Relaxed structures: P6/mmm TiB2(10-12) on Fm-3m Cu(111)

3 cells of TiB2(10-12) on 10 of Cu(111), with [4-2-2-3] along [2-31]; the film is strained by +1.5% and −2.7% in the plane and +0.3% along its normal. The learned potential PET-MAD placed the film on the substrate, for up to three pairs of terminations. DFT then relaxed up to 6 Å on each side of the interface, with the rest of the substrate held and the rest of the film rigid, and the same atoms of each slab alone.

The interface (48 B, 60 Cu and 24 Ti atoms), relaxed in r2SCAN+rVV10:
132
Lattice="-1.262 6.5574 0 -7.5718 -4.3716 0 0 0 35.84" pbc="T T F"
Cu -7.571 -1.462 6.832
Cu -5.047 -1.462 6.832
Cu -6.309 0.724 6.832
Cu -3.785 0.724 6.832
Cu -1.261 0.724 6.832
Cu -7.571 2.909 6.832
Cu -5.047 2.909 6.832
Cu -2.523 2.909 6.832
Cu -3.785 5.095 6.832
Cu -1.261 5.095 6.832
Cu -7.572 -2.92 8.859
Cu -6.31 -0.734 8.859
Cu -3.786 -0.734 8.859
Cu -7.572 1.452 8.859
Cu -5.048 1.452 8.859
Cu -2.524 1.452 8.859
Cu -6.31 3.638 8.859
Cu -3.786 3.638 8.859
Cu -1.262 3.638 8.859
Cu -2.524 5.823 8.859
Cu -7.567 -4.369 10.892
Cu -6.305 -2.184 10.892
Cu -3.781 -2.184 10.892
Cu -7.567 0.002 10.892
Cu -5.043 0.002 10.892
Cu -2.519 0.002 10.892
Cu -6.305 2.188 10.892
Cu -3.781 2.188 10.892
Cu -1.257 2.188 10.892
Cu -2.519 4.374 10.892
Cu -6.287 -3.605 12.92
Cu -2.589 -1.47 12.902
Cu -6.268 0.712 12.883
Cu -3.746 0.744 12.946
Cu -1.235 0.783 12.907
Cu -1.28 5.088 12.864
Cu -5.075 -1.42 12.99
Cu -5.044 2.937 12.974
Cu -2.53 2.952 13.032
Cu -7.575 -1.404 13.056
Cu -7.546 1.37 14.749
Cu -1.339 -0.76 14.752
Cu -5.059 1.439 14.905
Cu -7.46 -2.944 15
Cu -4.989 -2.812 15.033
Cu -3.82 -0.689 15.043
Cu -2.443 1.448 15.004
Cu -3.774 3.698 15.178
Cu -1.254 3.664 15.229
Cu -6.316 -0.716 15.292
Cu -1.329 6.059 16.617
Cu -6.538 2.171 16.732
Cu -3.872 1.954 16.878
Cu -2.394 -0.589 16.977
Cu -1.053 1.816 17.068
Cu -4.811 -0.254 17.371
Cu -6.237 -2.218 17.485
Cu -7.492 -0.064 17.522
Cu -2.398 3.777 17.523
Cu -5.001 3.971 17.609
Ti -7.294 -4.149 18.865
Ti -2.685 1.026 18.868
Ti -5.616 1.719 18.893
B -3.26 -1.21 19.13
B -6.192 -0.54 19.168
B -1.574 4.596 19.238
B -1.611 -0.901 19.598
B -4.552 -0.17 19.619
B -7.488 0.532 19.649
Ti -5.179 -2.358 20.149
Ti -0.561 2.741 20.116
Ti -3.514 3.489 20.15
B -1.208 0.535 20.57
B -4.151 1.268 20.589
B -7.09 1.985 20.588
B -7.105 -3.492 21.029
B -2.474 1.618 21.034
B -5.419 2.343 21.05
Ti -3.111 -0.61 21.471
Ti -6.051 0.112 21.481
Ti -1.429 5.219 21.493
B -6.689 -2.084 21.954
B -2.058 3.021 21.957
B -5.005 3.752 21.96
B -5.018 -1.734 22.408
B -7.962 -1.01 22.404
B -3.333 4.096 22.409
Ti -1.028 1.153 22.865
Ti -3.97 1.882 22.866
Ti -6.918 2.61 22.867
B -4.608 -0.326 23.327
B -7.553 0.401 23.326
B -2.927 5.504 23.329
B -2.939 0.017 23.778
B -5.884 0.745 23.778
B -1.256 5.845 23.778
Ti -6.516 -1.46 24.246
Ti -1.889 3.641 24.246
Ti -4.834 4.369 24.246
B -7.156 -3.672 24.697
B -2.529 1.428 24.697
B -5.474 2.156 24.697
B -0.857 1.769 25.152
B -3.801 2.498 25.152
B -6.746 3.226 25.152
Ti -1.494 -0.439 25.619
Ti -4.438 0.29 25.619
Ti -7.383 1.018 25.619
B -5.073 -1.917 26.073
B -8.018 -1.188 26.073
B -3.391 3.912 26.073
B -3.399 -1.564 26.526
B -6.344 -0.835 26.526
B -1.716 4.265 26.526
Ti -6.992 -3.083 26.956
Ti -2.365 2.018 26.956
Ti -5.31 2.746 26.956
B -2.991 -0.149 27.504
B -5.935 0.579 27.504
B -1.308 5.679 27.504
B -1.321 0.193 27.943
B -4.265 0.922 27.943
B -7.21 1.65 27.943
Ti -4.929 -1.334 28.359
Ti -7.873 -0.605 28.359
Ti -3.246 4.495 28.359
B -0.882 1.654 28.782
B -3.827 2.383 28.782
B -6.771 3.111 28.782
B -6.78 -2.345 29.065
B -2.153 2.756 29.065
B -5.098 3.484 29.065

The strained slab of P6/mmm TiB2(10-12) alone (48 B and 24 Ti atoms), relaxed in r2SCAN+rVV10:
72
Lattice="-1.262 6.5574 0 -7.5718 -4.3716 0 0 0 24" pbc="T T F"
Ti -7.29 -4.112 6.899
Ti -2.663 0.988 6.899
Ti -5.608 1.716 6.899
B -3.26 -1.213 7.302
B -6.205 -0.485 7.302
B -1.577 4.615 7.302
B -1.608 -0.901 7.577
B -4.552 -0.172 7.577
B -7.497 0.556 7.577
Ti -5.175 -2.324 8.183
Ti -0.548 2.776 8.183
Ti -3.493 3.505 8.183
B -1.192 0.547 8.596
B -4.137 1.276 8.596
B -7.081 2.004 8.596
B -7.092 -3.47 9.056
B -2.465 1.63 9.056
B -5.409 2.359 9.056
Ti -3.099 -0.576 9.553
Ti -6.044 0.153 9.553
Ti -1.417 5.253 9.553
B -6.679 -2.06 9.996
B -2.052 3.04 9.996
B -4.996 3.769 9.996
B -5.01 -1.716 10.449
B -7.954 -0.988 10.449
B -3.327 4.113 10.449
Ti -1.02 1.17 10.9
Ti -3.964 1.898 10.9
Ti -6.909 2.627 10.9
B -4.602 -0.312 11.377
B -7.547 0.417 11.377
B -2.92 5.517 11.377
B -2.933 0.032 11.822
B -5.877 0.761 11.822
B -1.25 5.861 11.822
Ti -6.509 -1.448 12.291
Ti -1.882 3.652 12.291
Ti -4.827 4.381 12.291
B -7.149 -3.66 12.742
B -2.522 1.44 12.742
B -5.467 2.168 12.742
B -0.85 1.781 13.197
B -3.795 2.51 13.197
B -6.739 3.238 13.197
Ti -1.487 -0.427 13.663
Ti -4.432 0.302 13.663
Ti -7.376 1.03 13.663
B -5.066 -1.905 14.118
B -8.011 -1.177 14.118
B -3.384 3.924 14.118
B -3.392 -1.552 14.57
B -6.337 -0.823 14.57
B -1.71 4.277 14.57
Ti -6.986 -3.071 15
Ti -2.358 2.029 15
Ti -5.303 2.758 15
B -2.984 -0.137 15.548
B -5.929 0.591 15.548
B -1.301 5.691 15.548
B -1.314 0.205 15.988
B -4.259 0.933 15.988
B -7.203 1.662 15.988
Ti -4.922 -1.322 16.403
Ti -7.867 -0.594 16.403
Ti -3.239 4.507 16.403
B -0.875 1.666 16.826
B -3.82 2.395 16.826
B -6.764 3.123 16.826
B -6.774 -2.333 17.11
B -2.146 2.767 17.11
B -5.091 3.496 17.11

The interface (48 B, 60 Cu and 24 Ti atoms), relaxed in r2SCAN+rVV10:
132
Lattice="-1.262 6.5574 0 -7.5718 -4.3716 0 0 0 35.84" pbc="T T F"
Cu -7.571 -1.462 6.932
Cu -5.047 -1.462 6.932
Cu -6.309 0.724 6.932
Cu -3.785 0.724 6.932
Cu -1.261 0.724 6.932
Cu -7.571 2.909 6.932
Cu -5.047 2.909 6.932
Cu -2.523 2.909 6.932
Cu -3.785 5.095 6.932
Cu -1.261 5.095 6.932
Cu -7.572 -2.92 8.96
Cu -6.31 -0.734 8.96
Cu -3.786 -0.734 8.96
Cu -7.572 1.452 8.96
Cu -5.048 1.452 8.96
Cu -2.524 1.452 8.96
Cu -6.31 3.638 8.96
Cu -3.786 3.638 8.96
Cu -1.262 3.638 8.96
Cu -2.524 5.823 8.96
Cu -7.567 -4.369 10.992
Cu -6.305 -2.184 10.992
Cu -3.781 -2.184 10.992
Cu -7.567 0.002 10.992
Cu -5.043 0.002 10.992
Cu -2.519 0.002 10.992
Cu -6.305 2.188 10.992
Cu -3.781 2.188 10.992
Cu -1.257 2.188 10.992
Cu -2.519 4.374 10.992
Cu -6.315 -3.641 13.049
Cu -5.042 -1.452 13.037
Cu -7.557 -1.442 13.011
Cu -2.511 -1.45 13.038
Cu -1.281 0.736 13.02
Cu -2.515 2.916 13.014
Cu -1.246 5.129 13.042
Cu -3.825 0.728 13.053
Cu -6.322 0.757 13.092
Cu -5.05 2.906 13.052
Cu -7.608 -2.912 15.034
Cu -2.585 1.429 15.044
Cu -3.766 3.597 15.043
Cu -1.246 3.674 15.015
Cu -3.764 -0.769 15.085
Cu -6.31 -0.713 15.075
Cu -1.22 -0.689 15.084
Cu -6.323 3.62 15.076
Cu -5.08 1.441 15.238
Cu -7.574 1.506 15.251
Cu -6.396 -2.211 17.01
Cu -1.345 2.177 16.957
Cu -2.535 4.455 17.023
Cu -2.468 -0.008 17.132
Cu -5.008 4.226 17.055
Cu -4.952 -0.175 17.197
Cu -7.601 0.008 17.166
Cu -3.755 2.049 17.288
Cu -7.539 -4.327 17.462
Cu -6.248 2.026 17.566
B -5.139 -2.19 18.641
B -8.057 -1.467 18.643
B -3.47 3.644 18.659
B -6.811 -2.597 19.024
B -2.185 2.521 18.965
B -5.122 3.259 19.006
Ti -3.271 -1.095 19.475
Ti -6.224 -0.377 19.483
Ti -1.562 4.726 19.473
B -7.259 -4.019 19.849
B -2.621 1.095 19.868
B -5.573 1.822 19.857
B -1.352 0.037 20.32
B -4.29 0.763 20.331
B -7.234 1.495 20.346
Ti -5.331 -2.873 20.828
Ti -0.715 2.222 20.814
Ti -3.652 2.944 20.81
B -4.701 -0.64 21.279
B -7.644 0.086 21.279
B -3.018 5.187 21.267
B -3.427 -1.725 21.719
B -6.373 -0.998 21.725
B -1.747 4.103 21.716
Ti -2.796 0.48 22.183
Ti -5.74 1.21 22.18
Ti -8.685 1.939 22.177
B -6.785 -2.412 22.647
B -2.158 2.69 22.646
B -5.101 3.418 22.645
B -0.882 1.618 23.1
B -3.825 2.347 23.1
B -6.77 3.076 23.103
Ti -4.872 -1.277 23.561
Ti -7.819 -0.549 23.559
Ti -3.189 4.551 23.561
B -1.292 0.211 24.027
B -4.236 0.939 24.027
B -7.181 1.668 24.027
B -2.962 -0.129 24.473
B -5.907 0.599 24.473
B -1.28 5.699 24.473
Ti -6.955 -3.027 24.942
Ti -2.328 2.073 24.942
Ti -5.272 2.802 24.942
B -3.369 -1.538 25.397
B -6.314 -0.809 25.397
B -1.687 4.291 25.397
B -5.044 -1.887 25.835
B -7.988 -1.159 25.835
B -3.361 3.942 25.835
Ti -1.46 -0.399 26.283
Ti -4.404 0.33 26.283
Ti -7.349 1.058 26.283
B -0.828 1.806 26.784
B -3.772 2.535 26.784
B -6.717 3.263 26.784
B -7.129 -3.645 27.247
B -2.502 1.455 27.247
B -5.447 2.184 27.247
Ti -6.477 -1.399 27.66
Ti -1.85 3.702 27.66
Ti -4.795 4.43 27.66
B -2.915 0.023 28.294
B -5.86 0.751 28.294
B -1.233 5.852 28.294
B -4.576 -0.317 28.541
B -7.521 0.412 28.541
B -2.894 5.512 28.541
Ti -1.011 1.215 28.966
Ti -3.955 1.944 28.966
Ti -6.9 2.673 28.966

The strained slab of P6/mmm TiB2(10-12) alone (48 B and 24 Ti atoms), relaxed in r2SCAN+rVV10:
72
Lattice="-1.262 6.5574 0 -7.5718 -4.3716 0 0 0 24" pbc="T T F"
B -5.135 -2.154 6.893
B -8.08 -1.426 6.893
B -3.453 3.675 6.893
B -6.803 -2.513 7.201
B -2.176 2.587 7.201
B -5.12 3.316 7.201
Ti -3.281 -1.121 7.576
Ti -6.226 -0.393 7.576
Ti -1.599 4.707 7.576
B -7.247 -3.986 8.01
B -2.619 1.115 8.01
B -5.564 1.843 8.01
B -1.35 0.038 8.435
B -4.294 0.767 8.435
B -7.239 1.495 8.435
Ti -5.346 -2.891 8.985
Ti -0.719 2.209 8.985
Ti -3.663 2.937 8.985
B -4.705 -0.643 9.398
B -7.649 0.086 9.398
B -3.022 5.186 9.398
B -3.432 -1.721 9.866
B -6.377 -0.993 9.866
B -1.75 4.108 9.866
Ti -2.796 0.479 10.32
Ti -5.741 1.208 10.32
Ti -8.685 1.936 10.32
B -6.787 -2.409 10.793
B -2.16 2.691 10.793
B -5.104 3.42 10.793
B -0.885 1.618 11.244
B -3.83 2.346 11.244
B -6.775 3.075 11.244
Ti -4.874 -1.271 11.704
Ti -7.819 -0.542 11.704
Ti -3.191 4.558 11.704
B -1.295 0.21 12.17
B -4.24 0.938 12.17
B -7.185 1.667 12.17
B -2.966 -0.13 12.616
B -5.911 0.598 12.616
B -1.283 5.699 12.616
Ti -6.958 -3.028 13.085
Ti -2.331 2.072 13.085
Ti -5.276 2.801 13.085
B -3.373 -1.538 13.54
B -6.317 -0.81 13.54
B -1.69 4.29 13.54
B -5.047 -1.888 13.978
B -7.992 -1.16 13.978
B -3.365 3.941 13.978
Ti -1.463 -0.4 14.426
Ti -4.408 0.329 14.426
Ti -7.353 1.058 14.426
B -0.831 1.805 14.927
B -3.776 2.534 14.927
B -6.72 3.262 14.927
B -7.133 -3.646 15.39
B -2.506 1.454 15.39
B -5.45 2.183 15.39
Ti -6.481 -1.399 15.803
Ti -1.854 3.701 15.803
Ti -4.798 4.429 15.803
B -2.919 0.022 16.437
B -5.864 0.75 16.437
B -1.236 5.851 16.437
B -4.58 -0.318 16.684
B -7.525 0.411 16.684
B -2.897 5.511 16.684
Ti -1.014 1.215 17.109
Ti -3.959 1.943 17.109
Ti -6.904 2.672 17.109
